Relaxed structures from a DFT study of the reaction O-GaEt2* + H2O → O-GaEt(OH)* + C2H6 (co-reactant's ligand exchange; following O-H* + GaEt3 → O-GaEt2* + C2H6; the grafted Ga is bonded to one O and one OH of the surface) on α-cristobalite SiO2(101) with 4.9 single silanols per nm²

They can include metastable forms and reference structures, such as a clean host or a free molecule. Learned potentials proposed many of the starting structures, and made any amorphous part.

A slab (C4GaH27O65Si32), relaxed in r2SCAN+rVV10 with the first 40 atoms held:
129
Lattice="12.8567 0 0 -2.0524 12.6918 0 0 0 25" pbc="T T F"
H 7.08 2.814 6
H 3.353 5.987 6
H -0.375 9.16 6
H 8.755 12.333 6
H 1.73 0.184 6.474
H 10.859 3.357 6.474
H 7.132 6.53 6.474
H 3.405 9.703 6.474
O 5.86 1.102 7.332
O 2.133 4.275 7.332
O 11.262 7.448 7.332
O 7.535 10.621 7.332
Si 6.589 2.542 7.355
Si 2.862 5.715 7.355
Si -0.866 8.888 7.355
Si 8.264 12.061 7.355
Si 2.254 0.295 7.843
O 9.267 0.518 7.774
Si 11.383 3.467 7.843
O 5.539 3.691 7.774
Si 7.656 6.64 7.843
O 1.812 6.864 7.774
Si 3.929 9.813 7.843
O 10.941 10.037 7.774
O 0 2.816 7.898
O 9.129 5.989 7.898
O 5.402 9.162 7.898
O 1.675 12.335 7.898
Si 5.232 0.017 8.345
O 2.383 1.84 8.29
Si 1.505 3.19 8.345
O 11.512 5.013 8.29
Si 10.634 6.363 8.345
O 7.785 8.186 8.29
Si 6.907 9.536 8.345
O 4.058 11.358 8.29
O 7.806 2.577 8.414
O 4.078 5.75 8.414
O 0.351 8.923 8.414
O 9.481 12.096 8.414
Si 9.11 1.723 8.841
Si 10.778 11.238 8.849
O 10.407 2.681 8.863
Si 5.377 4.89 8.857
O 6.678 5.849 8.863
Si 1.648 8.066 8.855
O 2.957 9.014 8.865
O -0.774 12.19 8.864
O 5.275 0.62 9.841
O 1.547 3.843 9.818
O 10.659 7.011 9.821
O 6.894 10.152 9.841
O 8.953 1.136 10.335
O 10.541 10.67 10.339
O 5.196 4.31 10.356
O 1.429 7.507 10.354
O 0.142 2.131 11.208
O 9.149 5.387 11.217
Si 4.615 0.355 11.289
Si 0.894 3.564 11.26
Si 9.984 6.773 11.26
Si 6.275 9.933 11.313
O 1.805 11.625 11.287
O 5.487 8.519 11.354
O 3.592 1.568 11.596
O -0.155 4.739 11.608
O 9 7.999 11.614
O 5.275 11.153 11.677
Si 9.471 1.409 11.842
Si 11.095 10.85 11.85
Si 5.669 4.492 11.897
Si 1.906 7.68 11.892
O -0.306 10.187 11.977
O 10.921 0.77 12.121
O 7.152 3.899 12.136
O 3.38 7.042 12.075
O 9.585 2.98 12.173
O -1.616 12.411 12.246
Si 8.694 4.316 12.35
O 5.762 6.059 12.288
O 5.78 0.41 12.423
Si 12.48 1.105 12.357
O 2.057 3.578 12.384
O 11.142 6.732 12.388
Si 4.906 7.421 12.399
O 2.034 9.217 12.355
O 7.46 9.976 12.409
Si 1.199 10.618 12.428
Si 3.36 2.683 12.746
Si -0.397 5.866 12.747
O 8.4 0.682 12.81
O 4.635 3.678 12.841
O 0.876 6.855 12.832
Si 8.78 9.115 12.768
O 10.053 10.105 12.842
Si 5.11 12.345 12.755
O -0.145 1.796 13.816
O 8.934 4.955 13.827
O 4.985 8.023 13.92
O 1.303 11.309 13.855
H 0.766 1.763 14.146
O 2.998 1.932 14.147
H 9.848 4.934 14.144
H 3.276 1.009 14.232
O -0.754 5.139 14.162
O 8.437 8.416 14.195
H -0.9 8.842 14.195
H -0.39 4.258 14.307
H 5.87 8.145 14.286
O 5.045 11.707 14.267
H 8.897 7.603 14.422
H 3.666 9.114 14.914
H 5.651 12.104 14.898
H 4.005 10.621 14.991
H 1.239 8.013 15.22
C -0.824 8.646 15.266
H -1.237 7.647 15.444
O 3.432 9.927 15.394
H 5.09 0.492 15.606
Ga 1.469 10.51 15.567
C 0.623 8.746 15.752
H -1.479 9.363 15.767
C 4.923 0.175 16.639
H 0.715 12.674 16.595
H 0.684 8.476 16.811
C 1.59 12.043 16.79
H 3.747 12.288 16.943
H 4.905 1.08 17.253
H 1.484 11.701 17.824

A slab (C4GaH27O65Si32), relaxed in r2SCAN+rVV10 with the first 40 atoms held:
129
Lattice="12.8567 0 0 -2.0524 12.6918 0 0 0 25" pbc="T T F"
H 7.08 2.814 6
H 3.353 5.987 6
H -0.375 9.16 6
H 8.755 12.333 6
H 1.73 0.184 6.474
H 10.859 3.357 6.474
H 7.132 6.53 6.474
H 3.405 9.703 6.474
O 5.86 1.102 7.332
O 2.133 4.275 7.332
O 11.262 7.448 7.332
O 7.535 10.621 7.332
Si 6.589 2.542 7.355
Si 2.862 5.715 7.355
Si -0.866 8.888 7.355
Si 8.264 12.061 7.355
Si 2.254 0.295 7.843
O 9.267 0.518 7.774
Si 11.383 3.467 7.843
O 5.539 3.691 7.774
Si 7.656 6.64 7.843
O 1.812 6.864 7.774
Si 3.929 9.813 7.843
O 10.941 10.037 7.774
O 0 2.816 7.898
O 9.129 5.989 7.898
O 5.402 9.162 7.898
O 1.675 12.335 7.898
Si 5.232 0.017 8.345
O 2.383 1.84 8.29
Si 1.505 3.19 8.345
O 11.512 5.013 8.29
Si 10.634 6.363 8.345
O 7.785 8.186 8.29
Si 6.907 9.536 8.345
O 4.058 11.358 8.29
O 7.806 2.577 8.414
O 4.078 5.75 8.414
O 0.351 8.923 8.414
O 9.481 12.096 8.414
Si 9.109 1.723 8.843
O 10.408 2.68 8.863
Si 5.377 4.89 8.857
O 6.678 5.848 8.864
Si 1.648 8.068 8.854
O 2.958 9.013 8.865
Si 10.777 11.236 8.852
O -0.775 12.189 8.864
O 5.289 0.633 9.832
O 1.542 3.833 9.823
O 10.666 7.01 9.82
O 6.893 10.148 9.843
O 8.947 1.144 10.342
O 10.535 10.666 10.342
O 5.191 4.315 10.359
O 1.425 7.52 10.357
O 0.138 2.115 11.216
O 9.164 5.364 11.202
O 1.82 11.608 11.228
Si 4.618 0.346 11.27
Si 0.893 3.547 11.266
Si 9.986 6.758 11.254
Si 6.287 9.922 11.318
O 5.511 8.5 11.366
O 3.583 1.548 11.576
O -0.154 4.725 11.618
O 8.987 7.972 11.605
O 5.275 11.131 11.688
Si 9.457 1.402 11.855
Si 5.658 4.483 11.902
Si 1.901 7.691 11.895
Si 11.09 10.832 11.855
O -0.3 10.191 11.968
O 10.909 0.765 12.129
O 7.147 3.902 12.132
O 3.375 7.053 12.071
O 9.571 2.97 12.208
Si 8.688 4.316 12.348
O 5.741 6.045 12.317
O -1.639 12.391 12.264
O 5.775 0.397 12.41
Si 12.469 1.093 12.366
O 2.057 3.554 12.389
O 11.142 6.726 12.385
Si 4.901 7.418 12.411
O 2.028 9.227 12.373
O 7.481 9.975 12.405
Si 1.205 10.639 12.396
Si 3.358 2.652 12.74
Si -0.397 5.861 12.746
O 8.388 0.664 12.816
O 4.633 3.648 12.838
O 0.874 6.854 12.825
Si 8.782 9.084 12.766
O 10.071 10.055 12.849
Si 5.098 12.326 12.758
O -0.153 1.785 13.824
O 8.92 4.993 13.813
O 1.317 11.4 13.789
O 4.958 8.029 13.928
O 3.012 1.873 14.128
H 9.83 4.959 14.142
H 3.244 0.93 14.155
H 0.758 1.747 14.152
O -0.759 5.148 14.167
O 8.434 8.364 14.181
H -0.387 4.273 14.327
H 8.765 7.469 14.318
H 5.836 8.178 14.3
O 5.013 11.68 14.266
H -0.072 8.703 14.568
H 3.558 9.105 14.907
H 5.546 12.123 14.931
H 3.913 10.608 14.969
H 2.002 7.463 15.309
O 3.324 9.927 15.369
Ga 1.372 10.578 15.498
H 5.084 0.512 15.64
C 0.363 8.891 15.554
C 1.192 7.687 16.008
H 0.585 6.78 16.075
H -0.485 9.035 16.232
H 2.748 0.043 16.589
C 4.907 0.154 16.658
C 1.544 12.064 16.77
H 3.708 12.222 16.938
H 1.647 7.853 16.988
H 4.92 1.031 17.311
H 1.415 11.692 17.79

A slab (C4GaH27O65Si32), relaxed in r2SCAN+rVV10 with the first 40 atoms held:
129
Lattice="12.8567 0 0 -2.0524 12.6918 0 0 0 25" pbc="T T F"
H 7.08 2.814 6
H 3.353 5.987 6
H -0.375 9.16 6
H 8.755 12.333 6
H 1.73 0.184 6.474
H 10.859 3.357 6.474
H 7.132 6.53 6.474
H 3.405 9.703 6.474
O 5.86 1.102 7.332
O 2.133 4.275 7.332
O 11.262 7.448 7.332
O 7.535 10.621 7.332
Si 6.589 2.542 7.355
Si 2.862 5.715 7.355
Si -0.866 8.888 7.355
Si 8.264 12.061 7.355
Si 2.254 0.295 7.843
O 9.267 0.518 7.774
Si 11.383 3.467 7.843
O 5.539 3.691 7.774
Si 7.656 6.64 7.843
O 1.812 6.864 7.774
Si 3.929 9.813 7.843
O 10.941 10.037 7.774
O 0 2.816 7.898
O 9.129 5.989 7.898
O 5.402 9.162 7.898
O 1.675 12.335 7.898
Si 5.232 0.017 8.345
O 2.383 1.84 8.29
Si 1.505 3.19 8.345
O 11.512 5.013 8.29
Si 10.634 6.363 8.345
O 7.785 8.186 8.29
Si 6.907 9.536 8.345
O 4.058 11.358 8.29
O 7.806 2.577 8.414
O 4.078 5.75 8.414
O 0.351 8.923 8.414
O 9.481 12.096 8.414
Si 9.105 1.72 8.845
Si 10.773 11.235 8.846
O 10.409 2.673 8.866
Si 5.38 4.893 8.852
O 6.682 5.848 8.864
Si 1.65 8.068 8.859
O 2.957 9.018 8.862
O -0.778 12.19 8.867
O 5.262 0.641 9.833
O 1.528 3.791 9.846
O 10.677 7.01 9.82
O 6.934 10.183 9.823
O 8.904 1.143 10.339
O 10.503 10.634 10.317
O 5.207 4.329 10.358
O 1.47 7.522 10.371
O 9.292 5.28 11.209
O 5.534 8.471 11.226
O 1.779 11.639 11.23
Si 4.605 0.358 11.282
O 0.116 2.139 11.336
Si 0.912 3.549 11.314
Si 10.028 6.722 11.26
Si 6.3 9.896 11.271
O 3.6 1.579 11.633
O 8.969 7.884 11.619
O -0.097 4.758 11.666
O 5.263 11.074 11.654
Si 11.073 10.774 11.822
Si 9.426 1.323 11.858
Si 5.721 4.523 11.883
Si 1.956 7.731 11.907
O -0.314 10.136 11.897
O 10.883 0.658 12.045
O 7.2 3.919 12.098
O 3.432 7.107 12.117
O -1.662 12.335 12.236
O 9.572 2.877 12.269
O 5.805 6.079 12.299
O 5.785 0.383 12.399
Si 12.424 1.021 12.365
O 2.089 3.552 12.426
Si 8.751 4.264 12.355
O 11.188 6.755 12.386
Si 4.977 7.464 12.374
O 2.054 9.275 12.352
O 7.473 9.916 12.383
Si 1.161 10.641 12.376
O 8.378 0.559 12.821
Si 3.436 2.719 12.768
O 4.703 3.708 12.839
Si -0.342 5.916 12.771
Si 8.77 9.026 12.752
O 10.066 9.991 12.824
Si 5.07 12.241 12.753
O 0.928 6.905 12.852
O 8.968 4.963 13.814
O 5.178 8.182 13.826
O 1.141 11.399 13.758
O -0.2 1.652 13.856
H 9.87 4.927 14.16
O -0.714 5.251 14.214
H 6.077 8.169 14.181
O 8.415 8.325 14.179
O 4.88 11.596 14.245
O 3.311 2.034 14.25
H 8.745 7.431 14.32
H 4.803 10.635 14.3
H 2.531 1.472 14.35
H -0.17 4.52 14.521
H 12.511 1.053 14.596
H -1.468 11.797 14.753
H 4.528 0.841 15.108
H 3.127 9.46 15.21
H 3.611 12.442 15.171
H 0.933 8.231 15.319
O 4.866 0.088 15.633
Ga 1.415 11.274 15.601
C -1.465 11.654 15.836
C 2.431 9.654 16.032
H -1.632 10.586 15.995
C 1.523 8.433 16.218
H 10.521 12.168 16.262
H 2.011 0.52 16.36
H 2.099 7.527 16.43
C -0.145 12.123 16.453
H 3.038 9.818 16.927
H 0.821 8.574 17.044
H -0.136 11.925 17.528

A slab (C4GaH27O65Si32), relaxed in r2SCAN+rVV10 with the first 40 atoms held:
129
Lattice="12.8567 0 0 -2.0524 12.6918 0 0 0 25" pbc="T T F"
H 7.08 2.814 6
H 3.353 5.987 6
H -0.375 9.16 6
H 8.755 12.333 6
H 1.73 0.184 6.474
H 10.859 3.357 6.474
H 7.132 6.53 6.474
H 3.405 9.703 6.474
O 5.86 1.102 7.332
O 2.133 4.275 7.332
O 11.262 7.448 7.332
O 7.535 10.621 7.332
Si 6.589 2.542 7.355
Si 2.862 5.715 7.355
Si -0.866 8.888 7.355
Si 8.264 12.061 7.355
Si 2.254 0.294 7.843
O 9.266 0.518 7.774
Si 11.383 3.467 7.843
O 5.539 3.691 7.774
Si 7.656 6.64 7.843
O 1.812 6.864 7.774
Si 3.929 9.813 7.843
O 10.942 10.037 7.774
O 0 2.816 7.898
O 9.129 5.989 7.898
O 5.402 9.162 7.898
O 1.675 12.335 7.898
Si 5.232 0.017 8.345
O 2.383 1.84 8.29
Si 1.505 3.19 8.345
O 11.512 5.013 8.29
Si 10.634 6.363 8.345
O 7.785 8.186 8.29
Si 6.907 9.536 8.345
O 4.058 11.358 8.29
O 7.806 2.577 8.414
O 4.078 5.75 8.414
O 0.351 8.923 8.414
O 9.48 12.096 8.414
Si 9.105 1.72 8.855
O 10.407 2.675 8.864
Si 5.376 4.889 8.855
O 6.678 5.847 8.866
Si 1.647 8.067 8.852
O 2.959 9.011 8.865
Si 10.783 11.239 8.851
O -0.776 12.199 8.862
O 5.282 0.673 9.812
O 1.534 3.842 9.817
O 10.645 6.999 9.828
O 6.908 10.141 9.843
O 8.925 1.154 10.362
O 5.176 4.306 10.351
O 1.408 7.524 10.354
O 10.612 10.666 10.35
Si 4.596 0.385 11.238
O 0.057 2.187 11.217
O 9.187 5.341 11.246
O 1.814 11.638 11.177
Si 0.861 3.592 11.255
Si 9.986 6.751 11.275
Si 6.296 9.92 11.317
O 5.524 8.496 11.373
O 3.55 1.576 11.552
O -0.143 4.807 11.596
O 8.98 7.962 11.637
O 5.274 11.126 11.657
Si 9.406 1.364 11.896
Si 5.64 4.479 11.893
Si 1.9 7.717 11.882
Si -1.73 10.896 11.872
O 3.363 7.046 12.046
O 10.877 0.757 12.146
O 7.124 3.895 12.124
O -0.261 10.292 12.115
O -1.637 12.468 12.233
O 9.511 2.929 12.281
O 5.729 6.04 12.297
O 2.069 9.259 12.323
O 5.762 0.443 12.365
Si 12.427 1.141 12.363
O 2.023 3.584 12.38
Si 8.662 4.299 12.38
O 11.146 6.761 12.401
Si 4.892 7.411 12.392
O 7.489 9.971 12.407
Si 1.287 10.69 12.407
Si 3.32 2.675 12.72
O 4.605 3.657 12.831
Si -0.385 5.91 12.758
Si 8.82 9.114 12.765
O 10.076 10.123 12.827
Si 5.023 12.291 12.753
O 8.361 0.572 12.851
O 0.872 6.925 12.853
O -0.189 1.828 13.823
O 8.847 4.998 13.842
O 1.566 11.477 13.766
O 5.029 8.015 13.906
H 0.724 1.784 14.145
O 2.945 1.898 14.1
H 3.233 0.973 14.159
H 9.745 4.989 14.199
O -0.713 5.168 14.169
O 8.615 8.467 14.242
O 4.677 11.606 14.204
H -0.384 4.27 14.287
H 8.566 7.508 14.312
H 4.238 8.027 14.459
H 5.388 11.03 14.654
H 6.048 9.174 14.847
H 5.625 1.712 14.877
H 2.615 8.832 14.885
Ga 2.799 11.331 15.186
H 7.23 10.015 15.323
O 6.268 9.979 15.355
C 2.841 9.448 15.763
C 5.779 1.372 15.904
H 6.816 1.039 15.978
H 3.835 9.19 16.14
C 4.805 0.258 16.298
H 3.778 0.638 16.31
H 0.78 9.416 16.481
H 5.666 2.246 16.55
C 1.785 9.186 16.844
H 1.781 8.143 17.17
H 2.955 12.629 17.325
H 1.961 9.803 17.729

A slab (C4GaH25O64Si32), relaxed in r2SCAN+rVV10 with the first 40 atoms held:
126
Lattice="12.8567 0 0 -2.0524 12.6918 0 0 0 25" pbc="T T F"
H 7.08 2.814 6
H 3.353 5.987 6
H -0.375 9.16 6
H 8.755 12.333 6
H 1.73 0.184 6.474
H 10.859 3.357 6.474
H 7.132 6.53 6.474
H 3.405 9.703 6.474
O 5.86 1.102 7.332
O 2.133 4.275 7.332
O 11.262 7.448 7.332
O 7.535 10.621 7.332
Si 6.589 2.542 7.355
Si 2.862 5.715 7.355
Si -0.866 8.888 7.355
Si 8.264 12.061 7.355
Si 2.254 0.294 7.843
O 9.266 0.518 7.774
Si 11.383 3.467 7.843
O 5.539 3.691 7.774
Si 7.656 6.64 7.843
O 1.812 6.864 7.774
Si 3.929 9.813 7.843
O 10.942 10.037 7.774
O 0 2.816 7.898
O 9.129 5.989 7.898
O 5.402 9.162 7.898
O 1.675 12.335 7.898
Si 5.232 0.017 8.345
O 2.383 1.84 8.29
Si 1.505 3.19 8.345
O 11.512 5.013 8.29
Si 10.634 6.363 8.345
O 7.785 8.186 8.29
Si 6.907 9.536 8.345
O 4.058 11.358 8.29
O 7.806 2.577 8.414
O 4.078 5.75 8.414
O 0.351 8.923 8.414
O 9.48 12.096 8.414
Si 10.777 11.239 8.844
Si 9.109 1.719 8.851
O 10.408 2.677 8.864
Si 5.377 4.894 8.854
O 6.681 5.847 8.864
Si 1.648 8.066 8.854
O 2.954 9.017 8.864
O -0.773 12.191 8.865
O 1.54 3.842 9.817
O 10.646 7.007 9.824
O 6.948 10.163 9.828
O 5.248 0.613 9.85
O 10.543 10.669 10.333
O 8.949 1.135 10.351
O 5.186 4.33 10.357
O 1.429 7.501 10.35
O 0.156 2.106 11.21
Si 4.638 0.355 11.324
Si 0.887 3.551 11.255
O 9.233 5.338 11.267
Si 10.012 6.757 11.284
O 5.495 8.507 11.266
Si 6.305 9.908 11.279
O 1.824 11.624 11.345
O -0.171 4.711 11.618
O 5.29 11.123 11.608
O 3.624 1.564 11.682
O 8.997 7.953 11.657
Si 11.102 10.835 11.839
Si 9.458 1.357 11.873
Si 5.694 4.522 11.884
Si 1.946 7.65 11.878
O 3.427 7.026 12.016
O -0.299 10.165 11.962
O 10.93 0.738 12.119
O 7.162 3.888 12.085
O 9.563 2.92 12.243
O 5.803 6.078 12.302
O -1.598 12.39 12.262
O 5.827 0.395 12.431
Si 12.485 1.082 12.355
O 2.055 3.58 12.372
Si 8.699 4.28 12.376
O 11.203 6.756 12.377
Si 4.947 7.444 12.366
O 2.053 9.19 12.351
O 7.464 9.919 12.401
Si 1.205 10.574 12.426
O 8.417 0.58 12.838
Si 3.38 2.745 12.76
O 4.659 3.725 12.842
Si -0.366 5.856 12.75
O 0.937 6.808 12.825
Si 8.802 9.094 12.796
O 10.07 10.094 12.834
Si 5.119 12.245 12.754
O -0.136 1.771 13.819
O 8.831 4.907 13.866
O 5.151 8.052 13.859
O 1.269 11.226 13.883
H 4.948 8.982 14.013
H 0.787 1.822 14.105
H -0.611 8.656 14.095
O 4.989 11.412 14.149
O 2.993 2.122 14.22
H 9.721 5.095 14.188
O -0.715 5.156 14.178
H -0.436 4.241 14.293
O 8.679 8.472 14.284
H 7.933 7.889 14.452
H 3.616 1.505 14.615
H 5.124 11.88 14.975
H 4.96 0.273 15.202
C -0.786 8.607 15.17
H 11.21 7.953 15.323
H 10.912 10.431 15.287
Ga 0.416 11.251 15.488
H 0.084 8.128 15.623
C -1.051 9.998 15.749
C 4.79 0.19 16.28
H 2.72 0.822 16.526
H 3.37 12.056 16.612
C 1.271 12.604 16.621
H 5.158 1.1 16.76
H -1.255 9.95 16.822
H 1.168 12.303 17.666

A slab (C2GaH21O65Si32), relaxed in r2SCAN+rVV10 with the first 40 atoms held:
121
Lattice="12.8567 0 0 -2.0524 12.6918 0 0 0 25" pbc="T T F"
H 7.08 2.814 6
H 3.353 5.987 6
H -0.375 9.16 6
H 8.755 12.333 6
H 1.73 0.184 6.474
H 10.859 3.357 6.474
H 7.132 6.53 6.474
H 3.405 9.703 6.474
O 5.86 1.102 7.332
O 2.133 4.275 7.332
O 11.262 7.448 7.332
O 7.535 10.621 7.332
Si 6.589 2.542 7.355
Si 2.862 5.715 7.355
Si -0.866 8.888 7.355
Si 8.264 12.061 7.355
Si 2.254 0.295 7.843
O 9.267 0.518 7.774
Si 11.383 3.467 7.843
O 5.539 3.691 7.774
Si 7.656 6.64 7.843
O 1.812 6.864 7.774
Si 3.929 9.813 7.843
O 10.941 10.037 7.774
O 0 2.816 7.898
O 9.129 5.989 7.898
O 5.402 9.162 7.898
O 1.675 12.335 7.898
Si 5.232 0.017 8.345
O 2.383 1.84 8.29
Si 1.505 3.19 8.345
O 11.512 5.013 8.29
Si 10.634 6.363 8.345
O 7.785 8.186 8.29
Si 6.907 9.536 8.345
O 4.058 11.358 8.29
O 7.806 2.577 8.414
O 4.078 5.75 8.414
O 0.351 8.923 8.414
O 9.481 12.096 8.414
Si 9.106 1.719 8.856
O 10.407 2.675 8.864
Si 5.378 4.894 8.855
O 6.681 5.849 8.863
Si 1.65 8.065 8.852
O 2.954 9.02 8.863
Si 10.779 11.237 8.854
O -0.776 12.193 8.863
O 5.22 0.665 9.824
O 1.517 3.831 9.822
O 10.652 7.002 9.825
O 6.948 10.186 9.817
O 1.465 7.477 10.345
O 10.575 10.653 10.345
O 8.926 1.149 10.364
O 5.192 4.345 10.363
O 9.199 5.336 11.244
O 5.459 8.519 11.195
Si 6.257 9.927 11.24
O 1.689 11.725 11.244
Si 4.531 0.442 11.268
O 0.053 2.181 11.252
Si 0.843 3.598 11.264
Si 9.976 6.759 11.263
O 3.563 1.675 11.634
O -0.176 4.814 11.581
O 8.949 7.963 11.59
O 5.23 11.134 11.558
Si 9.389 1.356 11.906
Si 5.646 4.562 11.904
Si 1.919 7.725 11.88
Si 11.058 10.861 11.88
O -0.336 10.239 12.118
O 10.859 0.767 12.185
O 7.117 3.955 12.166
O 3.394 7.122 12.157
O 2.045 9.292 12.219
O -1.688 12.43 12.241
O 9.469 2.918 12.298
O 5.772 6.132 12.286
O 5.733 0.44 12.365
Si 12.42 1.128 12.393
O 1.993 3.637 12.393
Si 8.667 4.315 12.393
O 11.129 6.789 12.397
Si 4.939 7.508 12.359
O 7.395 9.948 12.389
Si 1.203 10.671 12.398
Si -0.396 5.93 12.736
Si 8.725 9.087 12.737
Si 4.992 12.27 12.675
O 8.328 0.537 12.836
Si 3.317 2.791 12.797
O 4.59 3.797 12.85
O 0.866 6.937 12.827
O 9.99 10.086 12.826
O 8.911 5.014 13.848
O 5.188 8.268 13.794
O 1.461 11.315 13.825
O -0.167 1.791 13.855
H 6.092 8.196 14.134
H 4.953 10.531 14.116
O 4.625 11.446 14.086
H 0.751 1.759 14.167
O 2.958 2.138 14.221
H 9.822 4.977 14.173
O -0.736 5.201 14.154
O 8.365 8.359 14.152
H -0.327 4.345 14.322
H 8.718 7.473 14.294
H 3.621 1.567 14.694
H 2.788 8.376 14.96
Ga 2.72 11.493 15.114
O 4.726 0.593 15.411
H 1.253 8.872 15.659
C 2.314 8.733 15.875
H 5.223 0.918 16.163
C 2.964 10.027 16.371
H 2.401 7.937 16.617
H 4.033 9.884 16.552
H 2.533 10.336 17.327

A slab (C2GaH21O65Si32), relaxed in r2SCAN+rVV10 with the first 40 atoms held:
121
Lattice="12.8567 0 0 -2.0524 12.6918 0 0 0 25" pbc="T T F"
H 7.08 2.814 6
H 3.353 5.987 6
H -0.375 9.16 6
H 8.755 12.333 6
H 1.73 0.184 6.474
H 10.859 3.357 6.474
H 7.132 6.53 6.474
H 3.405 9.703 6.474
O 5.86 1.102 7.332
O 2.133 4.275 7.332
O 11.262 7.448 7.332
O 7.535 10.621 7.332
Si 6.589 2.542 7.355
Si 2.862 5.715 7.355
Si -0.866 8.888 7.355
Si 8.264 12.061 7.355
Si 2.254 0.295 7.843
O 9.267 0.518 7.774
Si 11.383 3.467 7.843
O 5.539 3.691 7.774
Si 7.656 6.64 7.843
O 1.812 6.864 7.774
Si 3.929 9.813 7.843
O 10.941 10.037 7.774
O 0 2.816 7.898
O 9.129 5.989 7.898
O 5.402 9.162 7.898
O 1.675 12.335 7.898
Si 5.232 0.017 8.345
O 2.383 1.84 8.29
Si 1.505 3.19 8.345
O 11.512 5.013 8.29
Si 10.634 6.363 8.345
O 7.785 8.186 8.29
Si 6.907 9.536 8.345
O 4.058 11.358 8.29
O 7.806 2.577 8.414
O 4.078 5.75 8.414
O 0.351 8.923 8.414
O 9.481 12.096 8.414
Si 9.107 1.72 8.855
O 10.407 2.676 8.865
Si 5.378 4.894 8.855
O 6.681 5.848 8.862
Si 1.65 8.064 8.852
O 2.953 9.02 8.863
Si 10.78 11.237 8.854
O -0.776 12.194 8.863
O 5.218 0.662 9.825
O 1.52 3.833 9.821
O 10.651 7.004 9.824
O 6.95 10.185 9.818
O 1.46 7.478 10.344
O 10.578 10.655 10.347
O 8.927 1.152 10.364
O 5.195 4.347 10.365
O 0.059 2.18 11.249
O 9.198 5.339 11.243
O 5.457 8.523 11.201
Si 6.258 9.929 11.241
Si 4.534 0.443 11.272
Si 0.845 3.599 11.263
Si 9.977 6.761 11.263
O 1.695 11.724 11.264
O 3.567 1.677 11.638
O -0.178 4.812 11.579
O 8.95 7.966 11.591
O 5.235 11.14 11.555
Si 9.393 1.361 11.904
Si 5.648 4.565 11.906
Si 1.918 7.718 11.88
Si 11.06 10.862 11.882
O 3.394 7.114 12.146
O -0.335 10.24 12.124
O 10.863 0.772 12.183
O 7.119 3.958 12.168
O 2.044 9.283 12.227
O -1.685 12.431 12.245
O 9.472 2.922 12.296
O 5.775 6.135 12.289
O 5.74 0.447 12.366
Si 12.424 1.13 12.392
O 1.995 3.641 12.392
Si 8.669 4.318 12.393
O 11.131 6.79 12.397
Si 4.935 7.508 12.36
O 7.395 9.95 12.391
Si 1.205 10.663 12.41
Si -0.397 5.927 12.735
Si 8.726 9.089 12.738
Si 4.999 12.276 12.672
O 8.334 0.543 12.837
Si 3.318 2.794 12.798
O 0.869 6.929 12.829
O 9.991 10.087 12.828
O 4.592 3.8 12.853
O 8.915 5.016 13.849
O 5.17 8.266 13.798
O 1.459 11.291 13.846
O -0.166 1.797 13.854
H 6.071 8.194 14.145
H 4.955 10.534 14.107
O 4.636 11.452 14.082
H 0.752 1.766 14.167
O 2.956 2.142 14.221
H 9.827 4.98 14.171
O -0.741 5.196 14.151
O 8.366 8.361 14.153
H -0.335 4.338 14.317
H 8.721 7.477 14.296
H 3.618 1.571 14.697
Ga 2.727 11.494 15.116
O 4.712 0.594 15.415
H 3.409 9.212 15.86
H 5.25 0.929 16.134
C 3.139 10.113 16.418
H 5.185 10.735 16.876
H 2.216 9.875 16.954
C 4.251 10.505 17.394
H 3.98 11.386 17.98
H 4.464 9.7 18.102
